Relaxed structures from a DFT study of NH2 adsorbed on Rh(111) precovered with 2.0 CH2CHCH2 per nm²

They can include metastable forms and reference structures, such as a clean host or a free molecule. Learned potentials proposed many of the starting structures, and made any amorphous part.

A slab (C6H12NRh64), relaxed in rev-vdW-DF2 with the first 32 atoms held:
83
Lattice="10.7803 0 0 -5.3901 9.336 0 0 0 22.5" pbc="T T F"
Rh 0 1.556 6
Rh 2.695 1.556 6
Rh 5.39 1.556 6
Rh 8.085 1.556 6
Rh -1.347 3.89 6
Rh 1.347 3.89 6
Rh 4.043 3.89 6
Rh 6.738 3.89 6
Rh -2.695 6.224 6
Rh 0 6.224 6
Rh 2.695 6.224 6
Rh 5.39 6.224 6
Rh -4.043 8.558 6
Rh -1.348 8.558 6
Rh 1.348 8.558 6
Rh 4.043 8.558 6
Rh 1.347 0.778 8.2
Rh 4.043 0.778 8.2
Rh 6.738 0.778 8.2
Rh 9.433 0.778 8.2
Rh 0 3.112 8.2
Rh 2.695 3.112 8.2
Rh 5.39 3.112 8.2
Rh 8.085 3.112 8.2
Rh -1.347 5.446 8.2
Rh 1.347 5.446 8.2
Rh 4.043 5.446 8.2
Rh 6.738 5.446 8.2
Rh -2.695 7.78 8.2
Rh 0 7.78 8.2
Rh 2.695 7.78 8.2
Rh 5.39 7.78 8.2
Rh -1.351 7.013 10.343
Rh 2.689 0.012 10.385
Rh 5.407 0 10.381
Rh -1.342 2.328 10.365
Rh 1.354 2.332 10.37
Rh 4.022 2.322 10.388
Rh 6.725 2.355 10.382
Rh 0.002 4.674 10.351
Rh 2.693 4.686 10.364
Rh 5.382 4.675 10.362
Rh 8.069 4.673 10.361
Rh 1.361 7.018 10.382
Rh 4.046 6.998 10.393
Rh 6.724 7.017 10.39
Rh 2.693 9.335 10.38
Rh 5.388 9.326 10.377
Rh -0.04 1.589 12.523
Rh 5.391 1.572 12.517
Rh 8.07 1.6 12.518
Rh -1.348 3.9 12.528
Rh 1.323 3.912 12.506
Rh 3.982 3.879 12.496
Rh -2.648 6.246 12.486
Rh -0.029 6.218 12.502
Rh -1.335 8.549 12.508
Rh 4.057 8.574 12.518
Rh 6.72 3.904 12.636
Rh 2.67 6.217 12.628
Rh 5.387 6.208 12.618
Rh -4.035 8.559 12.622
Rh 2.69 1.562 12.716
Rh 1.342 8.582 12.72
N 6.087 5.086 14.208
C 1.695 0.98 14.701
C 2.479 6.559 14.702
C 2.277 8.002 14.708
C -3.887 8.874 14.701
H 0.792 1.597 14.836
C 2.953 1.631 14.834
H 5.382 4.649 14.811
H 6.824 5.496 14.791
C 1.014 8.647 14.828
H 3.173 8.623 14.865
H 3.819 1.032 15.135
H 1.622 5.971 15.058
H 3.431 6.233 15.14
H 0.145 8.04 15.106
H -3.03 8.294 15.073
H -4.845 8.535 15.118
H 6.378 0.347 15.178
H 2.968 2.669 15.18

A slab (C6H12NRh64), relaxed in rev-vdW-DF2 with the first 32 atoms held:
83
Lattice="10.7803 0 0 -5.3901 9.336 0 0 0 22.5" pbc="T T F"
Rh 0 1.556 6
Rh 2.695 1.556 6
Rh 5.39 1.556 6
Rh 8.085 1.556 6
Rh -1.347 3.89 6
Rh 1.347 3.89 6
Rh 4.043 3.89 6
Rh 6.738 3.89 6
Rh -2.695 6.224 6
Rh 0 6.224 6
Rh 2.695 6.224 6
Rh 5.39 6.224 6
Rh -4.043 8.558 6
Rh -1.348 8.558 6
Rh 1.348 8.558 6
Rh 4.043 8.558 6
Rh 1.347 0.778 8.2
Rh 4.043 0.778 8.2
Rh 6.738 0.778 8.2
Rh 9.433 0.778 8.2
Rh 0 3.112 8.2
Rh 2.695 3.112 8.2
Rh 5.39 3.112 8.2
Rh 8.085 3.112 8.2
Rh -1.347 5.446 8.2
Rh 1.347 5.446 8.2
Rh 4.043 5.446 8.2
Rh 6.738 5.446 8.2
Rh -2.695 7.78 8.2
Rh 0 7.78 8.2
Rh 2.695 7.78 8.2
Rh 5.39 7.78 8.2
Rh 2.685 4.674 10.345
Rh 0.001 0.008 10.39
Rh 5.4 -0.001 10.369
Rh -1.336 2.327 10.392
Rh 1.329 2.331 10.368
Rh 4.033 2.324 10.357
Rh 6.745 2.353 10.383
Rh -0.005 4.684 10.372
Rh 5.393 4.677 10.358
Rh 8.08 4.67 10.366
Rh -4.046 7.015 10.386
Rh -1.344 7.005 10.356
Rh 1.345 7.018 10.382
Rh 4.055 7.005 10.379
Rh -2.697 9.326 10.37
Rh 2.686 9.332 10.397
Rh 2.705 1.576 12.511
Rh 5.375 1.582 12.512
Rh 8.054 1.591 12.525
Rh -1.348 3.914 12.525
Rh 1.337 3.905 12.505
Rh 3.984 3.87 12.494
Rh 2.703 6.204 12.513
Rh -2.653 6.253 12.49
Rh 4.032 8.537 12.514
Rh -1.367 8.586 12.513
Rh 6.719 3.904 12.638
Rh 0.01 6.224 12.626
Rh 5.376 6.206 12.62
Rh -4.054 8.557 12.634
Rh -0.022 1.57 12.718
Rh 1.351 8.577 12.713
N 6.072 5.082 14.205
C 0.946 0.989 14.711
C 0.199 6.568 14.7
C 0.399 8.011 14.706
C -4.239 8.884 14.708
C -0.321 1.627 14.831
H 5.357 4.653 14.801
H 6.795 5.509 14.792
C 1.661 8.656 14.828
H 1.841 1.613 14.854
H -0.499 8.633 14.852
H 9.596 1.019 15.12
H 1.055 5.981 15.059
H -0.755 6.234 15.129
H 2.529 8.051 15.112
H 5.688 8.293 15.07
H -3.282 8.555 15.136
H 7.076 0.359 15.169
H -0.356 2.664 15.176

A slab (C6H12NRh64), relaxed in rev-vdW-DF2 with the first 32 atoms held:
83
Lattice="10.7803 0 0 -5.3901 9.336 0 0 0 22.5" pbc="T T F"
Rh 0 1.556 6
Rh 2.695 1.556 6
Rh 5.39 1.556 6
Rh 8.085 1.556 6
Rh -1.347 3.89 6
Rh 1.347 3.89 6
Rh 4.043 3.89 6
Rh 6.738 3.89 6
Rh -2.695 6.224 6
Rh 0 6.224 6
Rh 2.695 6.224 6
Rh 5.39 6.224 6
Rh -4.043 8.558 6
Rh -1.348 8.558 6
Rh 1.348 8.558 6
Rh 4.043 8.558 6
Rh 1.347 0.778 8.2
Rh 4.043 0.778 8.2
Rh 6.738 0.778 8.2
Rh 9.433 0.778 8.2
Rh 0 3.112 8.2
Rh 2.695 3.112 8.2
Rh 5.39 3.112 8.2
Rh 8.085 3.112 8.2
Rh -1.347 5.446 8.2
Rh 1.347 5.446 8.2
Rh 4.043 5.446 8.2
Rh 6.738 5.446 8.2
Rh -2.695 7.78 8.2
Rh 0 7.78 8.2
Rh 2.695 7.78 8.2
Rh 5.39 7.78 8.2
Rh -0.003 0.024 10.386
Rh 2.688 0 10.359
Rh 5.381 0.007 10.358
Rh 8.084 0.007 10.354
Rh 1.335 2.339 10.37
Rh 4.044 2.339 10.358
Rh 6.72 2.344 10.408
Rh 9.426 2.34 10.369
Rh -0.012 4.666 10.367
Rh 2.686 4.66 10.372
Rh 5.388 4.675 10.388
Rh 8.079 4.664 10.379
Rh -1.362 7.014 10.398
Rh 1.344 6.997 10.353
Rh 4.058 6.993 10.386
Rh 6.723 7.004 10.376
Rh 8.068 1.543 12.518
Rh 2.664 1.571 12.478
Rh -1.389 3.906 12.519
Rh 4.004 3.885 12.511
Rh -0.002 6.233 12.523
Rh 2.667 6.221 12.518
Rh -2.677 6.264 12.524
Rh 1.397 8.525 12.501
Rh -4.053 8.571 12.516
Rh 4.032 8.569 12.516
Rh 5.383 1.523 12.617
Rh 1.344 3.899 12.624
Rh 6.699 3.869 12.627
Rh -1.332 8.566 12.632
Rh -0.02 1.558 12.708
Rh 5.375 6.234 12.707
N 4.693 0.399 14.212
C -0.012 2.716 14.697
C 1.139 3.607 14.702
C 6.489 4.164 14.706
C 6.339 5.61 14.703
H 3.967 0.813 14.805
C 0.045 1.3 14.826
H -0.996 3.193 14.829
H -3.522 6.199 14.846
C 5.097 6.298 14.819
H 0.026 9.315 14.804
H 0.993 0.841 15.126
H 2.071 3.159 15.074
H 5.609 3.604 15.053
H 7.424 3.795 15.146
H 0.949 4.604 15.122
H 4.209 5.725 15.109
H 9.931 0.77 15.168
H 5.105 7.335 15.167

A slab (C6H12NRh64), relaxed in rev-vdW-DF2 with the first 32 atoms held:
83
Lattice="10.7803 0 0 -5.3901 9.336 0 0 0 22.5" pbc="T T F"
Rh 0 1.556 6
Rh 2.695 1.556 6
Rh 5.39 1.556 6
Rh 8.085 1.556 6
Rh -1.347 3.89 6
Rh 1.347 3.89 6
Rh 4.043 3.89 6
Rh 6.738 3.89 6
Rh -2.695 6.224 6
Rh 0 6.224 6
Rh 2.695 6.224 6
Rh 5.39 6.224 6
Rh -4.043 8.558 6
Rh -1.348 8.558 6
Rh 1.348 8.558 6
Rh 4.043 8.558 6
Rh 1.347 0.778 8.2
Rh 4.043 0.778 8.2
Rh 6.738 0.778 8.2
Rh 9.433 0.778 8.2
Rh 0 3.112 8.2
Rh 2.695 3.112 8.2
Rh 5.39 3.112 8.2
Rh 8.085 3.112 8.2
Rh -1.347 5.446 8.2
Rh 1.347 5.446 8.2
Rh 4.043 5.446 8.2
Rh 6.738 5.446 8.2
Rh -2.695 7.78 8.2
Rh 0 7.78 8.2
Rh 2.695 7.78 8.2
Rh 5.39 7.78 8.2
Rh 2.686 4.67 10.344
Rh -0.005 0.013 10.375
Rh 2.701 0.006 10.372
Rh 5.4 0.003 10.368
Rh -1.337 2.33 10.391
Rh 1.335 2.328 10.385
Rh 4.029 2.324 10.366
Rh 6.737 2.352 10.386
Rh -0.002 4.681 10.373
Rh 5.389 4.67 10.359
Rh 8.082 4.665 10.364
Rh -4.046 7.013 10.374
Rh -1.343 7.009 10.358
Rh 1.344 7.017 10.381
Rh 4.051 7.003 10.38
Rh 2.681 9.332 10.396
Rh 5.373 1.577 12.513
Rh 8.057 1.585 12.524
Rh -1.358 3.917 12.525
Rh 1.336 3.918 12.503
Rh 3.982 3.877 12.489
Rh 2.706 6.211 12.513
Rh -2.662 6.252 12.488
Rh -4.053 8.543 12.518
Rh 4.048 8.541 12.516
Rh -1.368 8.588 12.514
Rh 2.686 1.573 12.642
Rh 6.716 3.901 12.636
Rh 0.008 6.224 12.625
Rh 5.381 6.21 12.64
Rh -0.03 1.564 12.722
Rh 1.354 8.574 12.709
N 6.073 5.068 14.212
C 0.921 1.053 14.72
C 2.272 1.6 14.709
C 0.205 6.55 14.699
C 0.395 7.995 14.703
C -0.267 1.829 14.829
H 5.353 4.646 14.806
H 6.797 5.492 14.8
H -0.51 8.605 14.846
C 1.649 8.653 14.826
H -4.558 9.304 14.882
H 2.349 2.641 15.056
H -0.178 2.888 15.097
H 1.067 5.97 15.058
H -0.746 6.212 15.13
H 2.525 8.06 15.111
H 7.053 0.357 15.165
H 3.034 0.95 15.161
H 9.598 1.345 15.179
